Relaxed structures: amorphous Ta50Zr37W13 oxide

A learned potential made each cell by melting and quenching, and DFT then relaxed it at 0 K.

A cell of the glass, with its volume free (O69Ta14W4Zr11), relaxed in r2SCAN+rVV10:
98
Lattice="11.0053 0 0 0 11.0053 0 0 0 11.0053" pbc="T T T"
Ta 6.835 7.578 0.062
O 6.578 0.004 0.254
O 9.719 4.101 0.571
O 7.207 2.857 0.902
Ta 5.607 4.129 0.871
O 6.839 5.597 0.876
O 5.325 8.138 0.946
O 2.64 10.535 0.889
Zr 1.383 7.137 0.983
O 8.772 1.071 1.266
O 8.166 7.921 1.427
O 0.323 8.865 1.472
O 2.738 1.952 1.578
Zr 9.581 10.105 1.597
O 5.196 2.119 1.655
O 2.392 5.673 1.705
Zr 8.913 5.837 1.727
Ta 6.79 0.896 1.839
O 0.113 0.277 2.186
O 10.752 6.445 2.207
O 2.612 8.379 2.228
O 4.841 4.562 2.451
Ta 1.504 10.077 2.457
O 7.741 10.219 2.707
O 5.198 10.915 2.695
Zr 4.512 8.771 2.751
O 8.328 4.322 2.948
Ta 3.877 1.505 2.993
Zr 3.062 5.044 3.411
O 6.267 8.062 3.39
O 9.76 8.963 3.406
O 2.835 0.019 3.577
O 7.172 1.778 3.621
O 1.213 3.903 3.644
O 8.596 6.807 3.749
O 4.122 6.897 3.667
W 7.942 8.54 3.733
O 3.624 3.025 4.109
Zr 10.891 7.233 4.219
Ta 7.758 3.331 4.367
O 1.007 9.517 4.369
O 1.748 6.623 4.516
O 0.58 1.576 4.72
W 0.111 3.602 5.008
O 10.425 5.253 4.981
O 4.268 9.118 4.993
O 6.252 4.073 5.136
O 4.715 1.192 5.233
O 9.359 2.856 5.274
O 7.769 9.025 5.467
Ta 0.681 0.023 5.639
O 3.633 5.091 5.591
Zr 3.509 7.11 5.559
O 9.918 10.405 5.822
Zr 4.562 3.307 6.017
O 10.227 7.707 6.011
Ta 4.249 10.631 6.099
O 1.008 3.568 6.529
O 2.457 10.897 6.537
O 5.387 7.045 6.607
Ta 9.204 9.007 6.908
O 2.353 7.936 7.103
O 6.216 2.288 7.155
O 0.234 0.921 7.4
O 7.571 4.867 7.37
O 7.928 7.585 7.617
O 5.358 10.38 7.559
O 3.263 2.938 7.653
W 6.608 6.378 7.71
O 5.181 4.652 7.88
O 10.914 8.937 8.124
O 8.638 10.375 8.218
Zr 1.298 2.4 8.32
O 10.568 6.284 8.282
Ta 6.797 3.319 8.538
Ta 1.252 7.344 8.454
O 2.44 5.656 8.636
O 0.025 3.788 8.974
Ta 3.671 4.345 9.189
Zr 10.51 10.743 9.172
Zr 6.512 10.846 9.249
O 7.56 1.686 9.426
O 6.178 6.486 9.449
O 1.593 0.563 9.535
O 8.489 3.939 9.475
W 10.101 5.217 9.71
O 6.93 8.948 9.821
O 4.512 0.573 9.894
O 5.467 3.266 9.914
O 10.248 1.58 10.017
O 2.587 2.921 10.029
O 1.789 8.009 10.067
O 8.857 6.394 10.504
O 0.494 5.768 10.664
O 9.707 9.86 10.671
Ta 2.965 1.008 10.769
O 4.226 5.083 10.846
Ta 8.883 2.498 10.909

A cell of the glass, with its volume free (O71Ta16W3Zr11), relaxed in r2SCAN+rVV10:
101
Lattice="11.0666 0 0 0 11.0666 0 0 0 11.0666" pbc="T T T"
O 4.212 1.648 0.044
O 2.218 3.64 0.099
O 8.56 4.161 0.148
O 9.982 7.867 0.062
O 5.979 3.601 0.265
O 1.943 7.143 0.507
O 3.934 5.707 0.608
O 1.787 9.65 0.753
O 9.973 1.754 0.991
Ta 5.704 1.623 1.221
Ta 5.585 5.395 1.209
Zr 8.538 0.367 1.309
O 7.919 9.331 1.311
Zr 1.838 5.253 1.366
Zr 2.671 2.042 1.468
O 10.974 4.584 1.451
Ta 9.463 3.467 1.61
O 4.024 8.528 1.577
Ta 5.984 8.96 1.737
O 7.516 2.09 1.821
O 6.24 7.03 1.838
Ta 9.695 8.436 1.821
O 5.706 10.87 1.842
O 10.308 10.297 1.931
Ta 2.121 8.166 2.248
O 8.93 6.726 2.376
O 1.478 0.947 2.601
O 4.451 2.102 2.559
O 2.487 3.759 2.637
O 0.279 7.966 2.628
O 5.172 4.675 2.898
O 2.481 6.455 2.958
O 8.419 4.135 3.132
O 8.715 0.342 3.409
O 10.601 2.631 3.413
O 2.468 9.594 3.455
Zr 10.969 0.504 3.605
O 6.473 8.994 3.632
O 9.042 8.827 3.816
Ta 8.659 5.806 3.944
Zr 3.85 4.02 4.236
O 10.579 5.058 4.332
O 6.862 6.118 4.379
W 8.077 10.05 4.71
O 6.585 0.298 4.842
W 0.064 3.473 5.02
O 4.133 8.183 4.978
O 1.808 3.716 5.209
O 4.782 2.592 5.253
Zr 6 7.651 5.27
Ta 2.716 9.377 5.309
O 0.97 10.611 5.268
O 10.971 1.647 5.574
O 9.04 6.501 5.726
O 1.365 8.034 5.733
O 9.423 10.63 5.747
O 4.27 5.242 5.877
Ta 6.167 1.631 6.036
O 3.618 10.947 6.016
O 7.519 2.996 6.133
O 7.305 9.021 6.053
O 10.052 3.846 6.579
Ta 0.01 11.053 6.914
O 7.777 0.809 7.221
O 5.79 7.019 7.231
O 3.003 9.006 7.381
Zr 9.444 5.825 7.475
O 10.713 9.254 7.511
Ta 8.723 2.528 7.604
O 2.483 6.258 7.634
Ta 1.452 7.775 7.619
O 5.348 1.046 7.675
Ta 4.378 5.631 7.73
O 10.134 1.321 7.969
Ta 3.763 10.812 7.951
O 1.501 10.985 8.097
O 10.92 6.816 8.294
O 5.912 4.575 8.363
O 5.445 9.778 8.358
O 3.173 1.561 8.45
O 0.935 3.281 8.614
O 8.677 4.297 8.584
O 8.322 7.084 8.593
O 3.487 4.218 8.832
Zr 6.884 0.152 8.942
O 7.468 2.325 9.117
Zr 6.43 7.892 9.067
O 4.384 7.059 9.219
O 7.934 9.485 9.192
Zr 9.791 8.558 9.267
W 2.39 2.882 9.416
O 1.438 8.582 9.417
Ta 7.106 4.237 9.843
O 3.337 10.185 9.795
O 10.494 10.365 10.075
Ta 1.296 10.507 10.241
O 6.638 5.992 10.481
O 1.663 1.288 10.633
Zr 3.504 8.256 10.603
O 5.658 8.694 10.806
O 7.013 0.562 10.899

A cell of the glass, with its volume free (O69Ta14W4Zr11), relaxed in r2SCAN+rVV10:
98
Lattice="10.8949 0 0 0 10.8949 0 0 0 10.8949" pbc="T T T"
O 8.273 0.779 0.05
O 0.395 4.861 0.254
Zr 7.258 4.777 0.49
W 0.592 6.58 0.521
O 8.894 3.418 0.564
O 2.363 6.782 0.632
O 5.514 1.207 0.651
W 9.56 1.769 0.727
Ta 6.868 8.427 0.89
O 0.19 0.524 1.048
O 7.512 6.617 1.132
O 5.05 7.563 1.196
O 5.236 4.899 1.274
O 1.323 3.006 1.754
O 3.117 1.071 1.9
O 2.643 9.323 1.865
O 10.59 7.108 1.979
O 8.245 9.047 1.991
O 5.764 9.713 2.1
Ta 1.434 10.694 2.271
Ta 5.173 0.627 2.41
O 7.138 3.871 2.454
O 9.32 1.866 2.572
O 3.196 4.53 2.798
W 2.646 2.657 2.933
Zr 4.152 8.405 2.928
O 4.566 2.569 2.965
O 0.209 9.634 3.15
O 6.731 1.176 3.224
Ta 5.397 4.462 3.177
Zr 9.524 8.431 3.424
O 1.594 1.08 3.738
O 5.783 6.229 3.742
O 4.062 10.489 3.807
Ta 8.06 2.522 3.942
O 2.951 7.176 3.877
O 0.447 5.13 4.299
O 8.427 6.867 4.452
Zr 2.394 5.435 4.609
O 2.247 3.138 4.658
O 6.371 3.379 4.692
O 8.94 4.07 4.655
O 5.293 8.643 4.786
O 10.879 7.492 4.863
O 4.367 4.503 5.052
Ta 9.782 5.681 5.189
O 9.222 9.444 5.179
O 8.601 1.402 5.29
O 4.626 1.496 5.372
Zr 6.377 6.942 5.572
Ta 4.83 10.362 5.646
O 0.661 10.556 5.764
Zr 1.723 1.437 5.895
O 6.584 10.743 5.885
W 5.058 3.074 6.155
Ta 0.218 8.844 6.207
O 0.188 2.642 6.275
O 2.189 5.357 6.619
O 7.109 5.429 6.591
O 4.583 6.938 6.634
Zr 8.478 10.73 6.576
O 3.191 10.878 6.657
O 1.919 8.194 6.843
O 3.226 2.722 7.043
O 9.919 6.088 7.017
O 6.5 2.558 7.08
O 7.444 8.013 7.374
O 4.958 9.317 7.406
O 4.85 4.333 7.678
O 9.977 8.915 7.678
O 9.556 0.822 7.912
Ta 3.512 7.872 7.851
O 1.311 1.05 7.966
Ta 10.452 2.437 8.038
O 8.976 3.51 7.976
Ta 2.902 4.447 8.063
Zr 7.07 4.318 8.266
O 7.209 10.7 8.418
O 1.212 3.676 8.636
Zr 9.14 7.118 8.629
Ta 2.937 0.342 8.672
Ta 6.408 8.936 8.725
O 4.794 0.939 8.839
O 3.02 6.326 8.888
O 2.838 9.434 9.057
O 4.985 7.748 9.367
O 8.37 5.498 9.492
O 6.853 2.807 9.805
O 5.945 5.299 9.818
Ta 6.373 1.005 9.869
O 10.756 7.35 9.95
O 7.79 8.151 9.954
O 10.684 2.22 10.12
O 3.255 4.227 10.112
O 2.537 1.329 10.242
O 6.172 9.854 10.493
Zr 1.672 3.07 10.6
Zr 4.325 6.112 10.679

A cell of the glass, with its volume free (O69Ta14W4Zr11), relaxed in r2SCAN+rVV10:
98
Lattice="11.0722 0 0 0 11.0722 0 0 0 11.0722" pbc="T T T"
O 5.315 7.422 0.308
Ta 8.116 4.066 0.36
O 2.372 4.505 0.436
O 7.291 2.356 0.528
O 7.276 5.653 0.677
O 8.229 8.459 0.723
Zr 3.914 2.938 0.834
O 9.792 4.527 1.028
O 4.378 9.802 0.962
Ta 0.705 3.83 1.218
Ta 0.894 9.592 1.219
Zr 9.602 6.713 1.261
O 4.863 1.297 1.593
Ta 5.21 5.883 1.602
O 0.538 5.965 1.615
O 10.652 8.357 1.697
O 2.15 2.462 1.785
O 5.237 3.893 2.085
O 3.51 6.469 2.051
O 0.656 10.988 2.418
Zr 6.58 2.015 2.61
O 1.975 8.618 2.57
Ta 4.601 10.518 2.685
O 10.918 2.911 2.831
O 7.765 3.697 3.003
O 6.237 6.425 3.025
O 8.875 6.354 3.091
Ta 1.633 6.764 3.058
O 6.354 10.931 3.227
O 8.408 1.207 3.318
O 1.966 4.809 3.318
Zr 1.284 1.53 3.463
O 3.217 0.409 3.557
O 4.534 8.984 3.73
O 8.783 9.112 4.116
O 0.104 7.053 4.205
Zr 9.383 2.691 4.253
O 5.736 2.16 4.424
O 2.632 2.724 4.449
Zr 6.867 5.105 4.44
O 4.769 4.956 4.517
Ta 9.279 7.416 4.616
O 2.731 6.718 4.784
Zr 7.924 10.812 4.829
Ta 3.015 4.642 4.924
O 0.053 1.642 5.155
Zr 4.09 1.548 5.309
O 8.664 4.242 5.34
O 7.774 6.639 5.445
Zr 3.47 8.639 5.398
O 8.681 1.422 5.833
O 1.445 9.029 6.046
O 3.714 10.663 5.953
O 6.594 10.364 6.139
O 1.48 4.687 6.243
O 9.823 10.408 6.305
O 3.826 3.372 6.352
O 6.332 4.495 6.555
O 9.841 7.913 6.566
O 4.595 8.418 6.882
Ta 10.172 1.173 7.14
W 0.073 9.282 7.12
O 4.964 1.423 7.174
O 9.959 3.136 7.228
Zr 8.244 4.383 7.383
Zr 5.109 10.358 7.498
Ta 5.313 3.252 7.671
Ta 0.522 4.146 7.682
O 10.212 5.509 7.718
O 7.242 2.617 7.786
O 0.943 2.194 8.047
O 0.428 10.9 8.024
O 7.794 6.214 8.271
O 4.186 4.663 8.403
Ta 9.37 7.107 8.508
O 0.209 8.224 8.547
O 3.056 0.121 8.617
O 9.092 1.056 8.658
O 6.425 0.177 8.882
O 8.573 8.939 8.919
O 1.392 4.881 9.129
W 1.888 1.128 9.42
O 4.768 9.302 9.37
Ta 7.289 1.62 9.545
O 5.623 2.661 9.571
O 8.403 3.793 9.63
O 3.285 7.039 9.719
Ta 3.173 5.217 9.838
O 2.998 2.418 10.003
O 9.749 6.723 10.268
W 8.721 9.652 10.601
W 4.019 8.509 10.722
O 0.312 2.857 10.848
O 7.878 0.099 10.946
O 1.465 0.219 10.874
O 10.438 9.963 10.889
O 4.689 4.79 10.96
O 2.205 8.848 11.033

A cell of the glass, with its volume free (O72Ta16W4Zr10), relaxed in r2SCAN+rVV10:
102
Lattice="11.1053 0 0 0 11.1053 0 0 0 11.1053" pbc="T T T"
Zr 4.879 8.115 0.096
O 2.691 0.705 0.185
O 10.079 0.897 0.24
O 1.281 2.843 0.257
O 6.013 6.21 0.373
O 7.214 3.359 0.677
O 10.198 4.065 0.701
O 3.295 9.243 0.79
O 4.853 1.947 1.106
W 3.112 2.347 1.085
O 7.155 0.298 1.171
O 6.425 8.707 1.27
O 0.833 10.341 1.352
Ta 0.714 4.512 1.498
O 3.83 6.907 1.502
W 7.493 6.86 1.606
O 2.757 3.999 1.785
O 8.229 5.288 2.089
O 0.39 6.291 2.117
Zr 10.67 0.642 2.181
Ta 7.578 9.952 2.231
O 9.151 2.24 2.26
O 8.532 8.128 2.4
Zr 7.61 3.318 2.642
O 2.388 1.493 2.651
O 9.347 10.522 2.706
O 6.202 6.748 2.943
Ta 4.167 6.605 3.249
O 0.337 4.064 3.28
O 4.757 4.76 3.672
O 6.238 2.174 3.78
O 2.405 6.135 3.785
O 6.685 10.323 3.783
Ta 0.49 5.959 4.043
O 0.207 1.133 4.085
O 4.256 8.297 4.145
O 4.421 0.354 4.532
O 7.324 4.31 4.515
O 9.615 6.239 4.531
Ta 2.422 1.05 4.565
O 2.324 10.245 4.657
Ta 5.207 3.476 4.928
O 3.463 2.663 5.019
O 0.648 7.658 4.977
Ta 6.486 0.611 5.169
O 8.375 0.863 5.336
Ta 4.048 9.706 5.417
Ta 8.075 5.743 5.462
O 10.237 10.013 5.468
O 0.88 4.928 5.674
Ta 10.296 0.837 5.771
O 6.723 6.888 5.995
O 1.271 1.112 6.178
O 5.814 2.001 6.346
O 3.615 6.105 6.34
O 5.891 10.375 6.333
Ta 10.886 8.508 6.388
O 5.507 4.415 6.527
O 9.958 2.588 6.55
O 4.403 8.47 6.887
O 8.757 4.935 6.969
Ta 2.136 5.317 7.017
O 3.414 10.803 6.971
O 9.337 7.866 7.315
O 0.994 9.404 7.385
Zr 5.321 6.65 7.547
O 0.985 6.918 7.622
O 10.343 0.242 7.666
O 2.935 3.646 7.682
Zr 1.696 0.093 8.013
Zr 4.915 2.957 8.096
Ta 9.805 3.714 8.059
O 0.39 4.445 8.371
Zr 4.909 9.923 8.414
O 6.92 8.945 8.499
O 7.171 6.339 8.668
O 4.985 0.923 8.764
O 1.61 1.927 8.888
O 5.063 4.989 8.869
O 2.479 5.631 8.98
Ta 8.329 7.885 9.037
O 10.084 2.236 9.238
O 4.688 7.78 9.267
O 2.949 10.114 9.353
Ta 9.788 0.146 9.524
O 6.256 2.891 9.545
O 8.59 4.17 9.539
W 0.871 6.715 9.528
O 10.214 6.755 9.498
Ta 1.922 3.601 9.593
O 9.247 9.487 9.742
O 7.992 0.891 9.826
O 0.575 10.714 9.812
Zr 6.66 4.872 10.061
O 3.603 3.182 10.347
O 1.356 8.197 10.368
O 5.429 10.141 10.437
Zr 6.072 0.975 10.587
O 1.14 5.329 10.785
O 8.185 7.241 10.951
Zr 9.031 2.685 11.05
W 1.988 10.12 11.052

A cell of the glass, with its volume free (O69Ta14W4Zr11), relaxed in r2SCAN+rVV10:
98
Lattice="11.0202 0 0 0 11.0202 0 0 0 11.0202" pbc="T T T"
O 6.041 6.246 0.175
O 10.04 10.846 0.161
Ta 4.194 4.824 0.348
Zr 5.56 1.608 0.354
Zr 8.986 1.468 0.484
O 7.439 8.68 0.495
O 5.212 10.465 0.515
Zr 1.843 1.843 0.642
O 2.91 3.528 0.777
Ta 10.285 4.621 0.83
O 8.843 5.986 0.789
O 3.221 8.42 0.769
O 0.022 2.754 0.874
O 7.229 0.719 1.366
O 8.747 3.292 1.422
O 0.757 5.644 1.358
O 3.039 0.187 1.545
O 4.116 5.854 1.933
Ta 6.607 9.959 2.082
O 5.552 8.368 2.228
O 5.113 2.208 2.256
Ta 3.805 7.695 2.441
O 9.73 1.048 2.602
O 0.661 9.902 2.573
O 6.682 4.626 2.694
O 1.66 1.682 2.765
O 10.26 4.601 2.926
O 8.264 9.688 2.877
Ta 2.195 10.752 3.195
Ta 9.595 2.785 3.305
Ta 1.045 5.551 3.339
O 2.181 7.023 3.316
O 7.772 7.059 3.256
O 3.313 9.263 3.502
Ta 6.1 2.914 3.642
Zr 10.006 10.092 3.718
O 5.756 10.656 3.655
O 2.164 4.168 3.782
W 6.708 5.934 3.965
O 7.941 2.644 4.113
O 5.136 6.936 4.319
O 10.378 8.33 4.506
O 3.335 0.66 4.628
Zr 1.764 2.407 4.681
O 10.798 2.761 4.72
O 5.2 4.203 4.662
O 0.852 0.27 4.803
O 0.253 5.97 4.973
O 5.727 1.835 5.193
O 7.701 5.236 5.307
Ta 4.934 10.997 5.463
O 9.491 10.79 5.673
Ta 10.865 7.441 6.146
O 6.599 9.923 6.077
O 4.021 9.382 6.161
O 2.917 2.701 6.253
Zr 4.919 7.414 6.377
Ta 0.156 0.137 6.623
Zr 4.831 3.355 6.577
O 0.672 9.228 6.592
O 4.272 5.419 6.654
O 9.089 8.524 6.788
O 6.689 7.056 6.886
O 1.625 7.066 7.011
W 8.093 9.977 7.126
O 4.708 1.001 7.177
O 11.018 1.916 7.204
O 9.85 6.22 7.161
O 7.993 0.941 7.326
Zr 8.035 5.585 7.368
O 1.938 0.136 7.462
O 6.667 3.667 7.692
O 1.161 4.482 7.73
Zr 2.468 9.005 7.68
O 9.165 3.793 7.825
Zr 2.847 5.579 8.061
O 3.834 7.503 8.075
Zr 3.138 1.532 8.418
Ta 7.932 2.378 8.44
O 3.832 3.47 8.408
O 10.216 10.459 8.374
Ta 0.016 3.344 8.596
O 7.506 9.677 8.712
O 3.702 10.101 9.047
O 7.883 6.589 9.205
O 1.34 8.779 9.362
O 1.39 2.324 9.517
O 9.536 2.138 9.594
O 10.576 4.633 9.995
O 3.306 5.7 10.012
W 10.873 9.738 9.952
O 7.152 1.725 10.058
O 9.929 8.343 10.325
O 3.723 1.266 10.405
O 1.494 10.822 10.717
O 5.52 3.59 10.93
W 7.605 6.995 10.931
Ta 3.386 10.104 10.878
